Relaxed structures from a DFT study of interstitial H near the interface of Si3N4 on Si(001)

They can include metastable forms and reference structures, such as a clean host or a free molecule. Learned potentials proposed many of the starting structures, and made any amorphous part.

A periodic cell (H37N144Si326, charge -1), relaxed in HSE06:
507
Lattice="11.5491 11.5491 0 -11.5491 11.5491 0 0.5542 0.4135 28.1478" pbc="T T T"
Si -5.012 8.932 0.048
H -4.339 14.012 0.042
N 6.876 15.061 0.036
N -0.139 5.012 0.118
N 8.477 8.556 0.073
Si 6.719 8.862 0.117
N -5.017 10.619 0.124
N 6.614 10.569 0.142
N -4.658 14.984 0.085
N -0.098 16.486 0.149
H -3.667 18.32 0.058
H 0.086 5.987 0.269
H 0.115 17.467 0.275
N 4.173 11.648 0.495
N -7.491 15.494 0.482
N 4.055 15.472 0.476
N -7.388 11.776 0.585
Si -1.829 11.972 0.804
Si 9.719 11.977 0.786
Si -1.848 8.459 0.948
Si -1.626 4.539 0.981
Si -1.58 16.036 1.029
Si 2.507 14.965 1.139
Si -1.664 20.002 1.061
Si 2.503 3.465 1.154
Si 2.575 11.452 1.182
Si -5.893 15.324 1.235
Si 5.656 15.322 1.218
Si -8.991 11.525 1.251
Si 2.892 7.702 1.359
Si 5.657 11.344 1.369
Si -5.907 11.399 1.421
Si 2.823 19.253 1.372
Si -6.334 7.811 1.579
Si 5.288 7.819 1.615
Si -1.583 2.342 2.209
Si -1.563 13.869 2.244
Si 2.155 5.653 2.358
Si -1.77 6.377 2.371
Si 2.15 17.174 2.363
Si -1.705 17.894 2.413
Si -5.645 5.782 2.518
Si -1.902 10.18 2.484
Si 9.705 10.209 2.535
Si -5.631 17.324 2.54
Si -9.368 9.636 2.595
Si 2.191 9.611 2.579
Si -5.558 13.445 2.601
Si 5.988 13.414 2.551
Si 2.294 13.292 2.678
Si -9.27 13.356 2.716
Si -5.82 9.665 2.943
Si 5.739 9.675 2.966
Si 0.2 6.046 3.696
Si -3.506 13.691 3.739
Si 8.031 13.684 3.711
Si 0.228 17.565 3.741
Si 0.205 2.138 3.789
Si -3.659 6.037 3.777
Si 0.121 9.862 3.764
Si 0.236 13.659 3.789
Si -3.634 17.579 3.786
Si 0.142 21.438 3.821
Si 3.993 5.749 3.907
Si 3.988 17.301 3.897
Si -3.709 9.838 3.958
Si 7.861 9.837 3.963
Si 4.157 13.455 4.047
Si -7.4 13.465 4.079
Si -7.693 9.727 4.236
Si 3.854 9.735 4.236
Si -3.614 4.056 5.109
Si 0.189 4.101 5.109
Si 0.18 7.912 5.143
Si -3.6 15.612 5.13
Si 0.211 15.619 5.127
Si 0.192 0.232 5.225
Si -3.686 7.875 5.245
Si 7.872 7.873 5.248
Si 0.182 11.748 5.2
Si -3.644 11.805 5.237
Si 7.912 11.808 5.232
Si 0.192 19.459 5.161
Si 3.963 7.691 5.319
Si -7.495 15.463 5.323
Si 4.059 15.451 5.301
Si 3.963 19.236 5.323
Si -7.535 11.66 5.515
Si 4.013 11.666 5.508
Si -1.716 4.048 6.513
Si -1.702 15.588 6.525
Si 2.066 4.024 6.572
Si -5.608 7.832 6.603
Si 2.035 7.841 6.614
Si 5.943 7.832 6.599
Si -1.729 7.851 6.554
Si -1.726 11.717 6.605
Si 9.823 11.727 6.611
Si -5.516 15.572 6.569
Si 2.084 15.562 6.577
Si 6.03 15.567 6.559
Si -1.724 19.399 6.561
Si 2.041 19.388 6.628
Si -5.525 11.728 6.696
Si 2.023 11.744 6.7
Si 6.026 11.728 6.688
Si -9.519 11.755 6.717
Si -1.729 2.148 7.923
Si -1.733 5.94 7.934
Si -1.728 13.688 7.926
Si -1.725 17.487 7.939
Si 2.048 2.158 8.005
Si -5.575 5.922 7.957
Si 2.059 5.929 7.962
Si -5.571 9.749 7.981
Si 5.98 9.749 7.976
Si -9.472 9.762 7.987
Si -1.735 9.76 7.955
Si 2.076 9.76 7.98
Si -5.563 13.691 7.989
Si 2.048 13.692 8.001
Si 5.986 13.688 7.984
Si -5.574 17.477 7.961
Si 2.066 17.471 7.966
Si -1.733 21.312 7.956
Si -3.658 5.946 9.309
Si 0.165 5.931 9.336
Si 4.015 5.957 9.286
Si -3.658 9.737 9.343
Si 7.891 9.738 9.341
Si -7.522 9.774 9.313
Si 4.027 9.772 9.308
Si -7.531 13.708 9.306
Si -3.632 13.698 9.322
Si 4.018 13.699 9.301
Si 7.916 13.7 9.319
Si -3.654 17.495 9.312
Si 0.17 17.479 9.341
Si 4.018 17.503 9.289
Si 0.141 2.151 9.357
Si 0.174 9.744 9.355
Si 0.143 13.697 9.358
Si 0.173 21.293 9.358
Si -7.53 11.736 10.599
Si -3.656 11.733 10.605
Si 0.169 11.724 10.631
Si 4.023 11.732 10.599
Si 7.895 11.733 10.602
Si 11.718 11.725 10.631
Si -3.667 4.068 10.715
Si 0.168 4.064 10.745
Si 4.003 4.077 10.686
Si -3.676 7.817 10.738
Si 0.179 7.817 10.746
Si 4.019 7.846 10.7
Si -3.667 15.618 10.716
Si 0.166 15.612 10.746
Si 4.002 15.619 10.684
Si -3.673 19.367 10.739
Si 4.017 19.394 10.701
Si 0.18 19.366 10.75
Si -5.598 11.779 11.923
Si 5.956 11.776 11.922
Si -1.751 11.679 11.968
Si 9.799 11.675 11.967
Si -9.444 11.758 11.959
Si 2.106 11.759 11.956
Si -5.632 15.644 12.045
Si 5.917 15.639 12.042
Si -1.752 4.078 12.09
Si 2.112 4.085 12.097
Si -5.63 7.833 12.099
Si -1.753 7.79 12.105
Si 2.12 7.833 12.119
Si 5.922 7.832 12.1
Si -1.754 15.631 12.093
Si 2.11 15.636 12.096
Si -1.753 19.338 12.109
Si 2.12 19.386 12.123
Si -5.575 9.876 13.273
Si 2.074 9.86 13.324
Si 5.983 9.875 13.274
Si -1.748 13.619 13.265
Si 9.807 13.614 13.262
Si -5.669 13.685 13.311
Si 2.143 13.661 13.35
Si 5.884 13.682 13.311
Si 2.072 21.411 13.333
Si 2.146 2.109 13.354
Si -1.76 9.766 13.351
Si 9.794 9.764 13.355
Si -1.749 5.926 13.588
Si 2.139 5.937 13.601
Si 5.883 5.921 13.563
Si -1.753 17.477 13.597
Si 2.134 17.489 13.601
Si 5.879 17.468 13.557
Si -3.701 13.591 14.527
Si 7.856 13.583 14.524
Si 0.176 2.03 14.589
Si -7.504 10.032 14.569
Si 4.048 10.031 14.559
Si 0.172 13.592 14.587
Si 7.864 9.747 14.681
Si -3.694 9.753 14.675
Si 0.153 9.79 14.702
Si 0.154 21.337 14.715
Si -7.524 13.755 14.79
Si 4.023 13.759 14.782
Si -3.738 5.859 14.912
Si -3.741 17.41 14.929
Si 0.208 5.931 14.981
Si 0.205 17.489 14.986
Si 4.025 5.933 15.112
Si 4.02 17.487 15.107
Si -3.716 11.742 15.914
Si 7.85 11.734 15.917
Si -7.443 8.233 15.97
Si 4.116 8.232 15.961
Si 0.078 11.741 16.002
Si 11.635 11.737 16.019
Si 0.169 3.796 16.091
Si -3.79 7.88 16.137
Si -7.54 11.842 16.123
Si 4.005 11.843 16.107
Si -3.693 15.304 16.085
Si 7.87 15.307 16.068
Si 0.16 15.358 16.094
Si 7.769 7.884 16.159
Si 0.276 7.991 16.231
Si 0.275 19.543 16.251
Si -7.553 15.367 16.575
Si 3.989 15.381 16.56
H -1.948 9.821 17.094
H 9.605 9.819 17.134
Si -1.751 3.162 17.281
Si -1.821 8.333 17.286
Si -1.879 12.249 17.262
Si 9.679 12.238 17.285
Si -1.761 14.721 17.285
Si -1.814 19.88 17.328
Si 2.347 8.696 17.368
Si -5.528 11.725 17.39
Si 6.02 11.728 17.364
Si -9.563 11.799 17.392
Si 1.977 11.808 17.369
Si 2.343 20.247 17.391
Si -5.654 8.549 17.456
Si 5.894 8.552 17.462
Si 6.164 14.807 17.621
Si 1.81 3.314 17.724
Si -5.383 14.784 17.662
Si 1.803 14.882 17.721
N -5.471 10.151 18.162
N 6.067 10.161 18.159
N 2.089 10.262 18.215
N -9.441 10.263 18.251
N 6.267 13.145 18.409
N 1.609 13.212 18.443
N 1.632 1.651 18.469
N 2.769 7.431 18.5
N -5.278 13.119 18.467
N 2.763 19.004 18.54
N -5.909 7.405 18.736
N 5.634 7.404 18.739
H -5.177 6.706 18.815
H 6.38 6.725 18.843
H 0.023 7.156 18.802
N -1.734 4.009 18.864
N 1.34 4.519 18.93
H -4.74 10.11 18.88
H 6.779 10.124 18.895
N -1.75 15.561 18.875
N 6.657 15.918 18.923
N 1.336 16.088 18.939
H 0.033 18.757 18.882
N -4.898 15.9 18.958
N 4.018 5.109 19.428
Si 4.161 6.845 19.399
N -0.45 9.904 19.395
Si -1.646 11.167 19.37
Si 9.941 11.157 19.403
N 4.015 16.678 19.421
Si 4.167 18.409 19.407
N -0.406 21.441 19.429
Si 1.336 7.316 19.46
Si 1.352 18.901 19.533
Si -1.755 8.728 19.595
Si -1.719 20.272 19.645
Si -3.317 4.087 19.658
Si 1.213 10.16 19.737
Si -3.323 15.631 19.69
Si -0.213 4.253 19.761
Si -0.221 15.81 19.759
Si 1.252 21.715 19.788
Si 0.797 1.38 20.04
Si 0.758 12.93 20.004
N -2.818 10.09 20.102
N 8.783 10.088 20.153
N -0.902 12.439 20.177
N 10.691 12.432 20.198
Si -5.137 13.267 20.23
Si 6.399 13.294 20.161
Si -6.179 15.881 20.203
Si 5.378 15.896 20.17
Si 2.473 4.899 20.254
Si 2.475 16.463 20.256
H -1.521 13.216 20.377
H 10.069 13.202 20.415
N 1.586 8.723 20.459
N 1.636 20.296 20.544
N -3.724 14.188 20.628
N 7.825 14.189 20.582
N 0.495 14.478 20.639
N 0.52 2.935 20.658
N 1.565 11.552 20.74
N -6.44 14.286 20.721
N 5.097 14.308 20.665
N 1.712 6.332 20.756
H 3.916 10.286 20.757
N -9.942 11.552 20.8
N 1.738 17.897 20.808
H -7.549 10.273 20.888
N -2.291 7.768 20.956
H 6.142 8.664 21.035
N -2.251 19.315 21.01
N -3.147 5.051 21.078
H -5.463 8.688 21.052
N -3.152 16.607 21.11
N 4.11 7.195 21.17
N 4.147 18.737 21.18
N -0.604 5.06 21.275
N -0.599 16.616 21.274
N 5.971 12.164 21.405
Si 2.515 7.727 21.467
N -5.56 12.144 21.519
Si 2.57 19.283 21.527
H -5.021 5.82 21.607
Si -3.224 9.226 21.574
Si 8.354 9.229 21.629
N 5.783 16.689 21.648
H -5.017 17.361 21.624
Si -1.955 6.164 21.687
N -4.946 9.254 21.72
N 6.621 9.286 21.68
N -5.782 16.703 21.666
Si -1.946 17.707 21.719
N 3.088 4.414 21.819
N 3.946 10.432 21.764
N 3.094 15.944 21.806
N -7.558 10.428 21.895
Si -0.3 3.48 22.045
Si -0.301 15.031 22.035
Si -3.235 15.145 22.014
Si 8.317 15.131 21.976
Si 4.893 13.384 22.12
Si 4.274 5.752 22.225
Si 5.657 10.641 22.165
Si -8.894 11.502 22.236
Si 2.624 11.506 22.158
Si -6.662 13.373 22.175
Si 4.283 17.265 22.209
Si -5.851 10.604 22.301
N 3.177 13.143 22.326
N -1.76 2.743 22.357
H -0.047 8.642 22.407
N -8.377 13.154 22.368
N -1.759 14.312 22.378
H 0.037 20.303 22.52
Si 2.509 3.14 22.842
H -0.591 11.562 22.791
H 11.015 11.554 22.84
Si 2.513 14.667 22.823
N -0.36 7.86 22.969
N 2.244 8.083 23.025
N -0.236 19.502 23.075
N 2.415 19.637 23.111
N 0.826 3.052 23.219
N -2.622 9.542 23.21
N 0.831 14.6 23.199
N 8.977 9.514 23.262
N -2.338 6.406 23.407
N -2.25 17.953 23.458
N 1.966 10.885 23.693
N 8.012 15.33 23.687
N -3.526 15.353 23.726
Si -1.813 8.068 23.81
N -9.449 10.854 23.804
N 5.877 10.971 23.838
N -0.731 11.541 23.797
N 10.89 11.507 23.848
N -6.111 13.607 23.834
N 5.472 13.663 23.767
N 4.232 5.999 23.937
Si 1.002 7.372 23.874
N -3.345 12.506 23.872
N 8.234 12.451 23.873
Si 9.115 13.925 23.887
Si -2.424 13.954 23.909
N 4.216 17.484 23.919
Si -1.715 19.619 23.884
N -5.498 10.841 24.012
Si 1.123 18.983 23.951
N 1.36 5.765 24.112
N 1.37 17.34 24.113
H 4.15 7.994 24.233
Si 2.436 9.291 24.202
Si 9.231 11.036 24.232
Si -2.374 11.075 24.173
H 4.442 19.476 24.251
Si 2.68 20.813 24.305
N 3.088 3.555 24.382
Si 6.568 12.442 24.398
N 3.073 15.06 24.378
Si -3.181 5.294 24.475
H 6.352 8.645 24.499
Si -4.973 12.451 24.461
H 0.606 16.835 24.549
Si -3.13 16.852 24.538
H 0.635 5.235 24.591
N 4.002 8.925 24.604
N -7.238 8.836 24.68
Si 0.731 11.565 24.735
Si 0.45 2.748 24.844
Si 2.851 5.231 24.763
Si 0.467 14.302 24.827
Si 2.83 16.735 24.758
Si 0.805 23.088 24.792
N -4.524 6.266 24.906
Si 5.443 9.703 24.938
N -1.257 2.522 25.05
Si 5.477 17.167 25.03
N -4.448 17.812 25.009
Si 5.512 5.716 25.067
N -1.239 14.058 25.062
Si 4.474 14.317 25.05
Si -7.078 14.38 25.086
N 1.233 8.441 25.217
Si -5.997 9.782 25.293
N 1.453 19.992 25.329
N 1.304 1.489 25.543
N -1.533 8.392 25.526
N 1.296 13.021 25.511
N -1.368 19.916 25.605
N -2.787 10.823 25.848
N -6.327 15.737 25.799
N 5.216 15.666 25.8
N 0.401 4.078 25.922
N 8.846 10.758 25.897
N 0.423 15.623 25.905
N -2.44 4.874 26.005
N 0.294 10.723 26.111
N 6.609 12.524 26.149
N -2.402 16.391 26.069
Si -1.246 3.713 26.245
Si 0.02 9.049 26.213
N -4.977 12.565 26.204
N 3.954 13.175 26.247
N 0.379 22.258 26.169
N -4.6 8.823 26.292
Si -2.786 9.215 26.349
N -7.613 13.302 26.326
Si -1.206 15.235 26.273
Si 0.178 20.579 26.29
N 4.949 10.437 26.413
N 2.818 5.364 26.507
Si -4.796 7.051 26.452
Si 8.918 9.148 26.488
N -6.811 10.591 26.521
N 2.817 16.871 26.5
N 5.227 6.552 26.631
Si 6.859 7.034 26.59
N 7.248 8.682 26.595
N 5.179 18.047 26.577
H 4.27 9.85 26.876
Si 5.083 12.044 26.91
Si 2.346 13.206 26.899
H -7.522 10.05 26.992
Si -3.562 11.921 27.041
Si 8.013 11.87 27.02
Si -6.514 12.191 27.01
Si -9.23 13.278 26.95
Si 4.452 5.094 27.096
Si 4.439 16.587 27.081
Si 1.428 4.578 27.173
Si 1.447 16.07 27.169
H -1.32 3.232 27.626
H -1.222 14.721 27.645
Si -2.964 5.07 27.675
N -3.768 6.567 27.695
Si 0.442 11.057 27.793
Si -2.927 16.53 27.752
Si 0.489 22.615 27.844
N -2.514 12.83 27.917
N 9.042 12.833 27.891
N 2.119 14.674 27.91
N -3.736 17.998 27.875
N 2.079 3.192 27.95
N 0.013 9.243 27.98
N 2.04 11.834 27.96
N -9.493 11.902 28.011
H -3.179 7.3 28.074
H 3.054 8.304 28.082
N -2.732 8.987 28.059
H 7.762 14.506 28.11
H 3.019 19.849 28.086
N 0.183 20.796 28.067
